Relaxed point defects in TiRhNi2 (P4/mmm)

Each is one defect in a periodic cell, named by the atoms that it adds and removes. Nearby atoms may have rearranged, and its site needn't be the most stable one. Unless it was free, the lattice is the bulk crystal's, which may come from another functional.

One Ti vacancy (Ni32Rh16Ti15, net moment 13.5 μB), relaxed in r2SCAN:
63
Lattice="-7.2308 -7.2308 0 7.2308 -7.2308 0 0 7.2308 7.5476" pbc="T T T"
Ti 0 -10.864 0
Rh -1.806 -9.037 0
Rh 1.806 -9.037 0
Ti -3.633 -7.231 0
Ti 0 -7.231 0
Ti 3.633 -7.231 0
Rh -5.478 -5.478 0
Rh 5.478 -5.478 0
Rh -1.806 -5.425 0
Rh 1.806 -5.425 0
Ti -3.615 -3.615 0
Ti 0 -3.598 0
Ti 3.615 -3.615 0
Rh -1.753 -1.753 0
Rh 1.753 -1.753 0
Ni -1.805 -10.85 1.883
Ni 1.805 -10.85 1.883
Ni -3.619 -9.036 1.883
Ni 0 -9.041 1.885
Ni 3.619 -9.036 1.883
Ni -1.811 -7.231 1.885
Ni 1.811 -7.231 1.885
Ni -3.619 -5.426 1.883
Ni 0 -5.42 1.885
Ni 3.619 -5.426 1.883
Ni -1.805 -3.611 1.883
Ni 1.805 -3.611 1.883
Ni 0 -1.786 1.884
Ni -1.786 0 1.884
Ni 1.786 0 1.884
Ni 0 1.786 1.884
Rh -1.809 -9.04 3.767
Rh 1.809 -9.04 3.767
Ti 0 -7.231 3.768
Rh -1.809 -5.422 3.767
Rh 1.809 -5.422 3.767
Ti -3.615 -3.615 3.774
Ti 0 -3.615 3.774
Ti 3.615 -3.615 3.774
Rh -1.809 -1.809 3.781
Rh 1.809 -1.809 3.781
Ti -3.615 0 3.774
Ti 0 0 3.779
Ti 3.615 0 3.774
Rh -1.809 1.809 3.781
Rh 1.809 1.809 3.781
Ti 0 3.615 3.774
Ni 0 -9.017 5.663
Ni -1.786 -7.231 5.663
Ni 1.786 -7.231 5.663
Ni 0 -5.444 5.663
Ni -1.805 -3.619 5.665
Ni 1.805 -3.619 5.665
Ni -3.619 -1.805 5.665
Ni 0 -1.811 5.663
Ni 3.619 -1.805 5.665
Ni -1.811 0 5.663
Ni 1.811 0 5.663
Ni -3.619 1.805 5.665
Ni 0 1.811 5.663
Ni 3.619 1.805 5.665
Ni -1.805 3.619 5.665
Ni 1.805 3.619 5.665
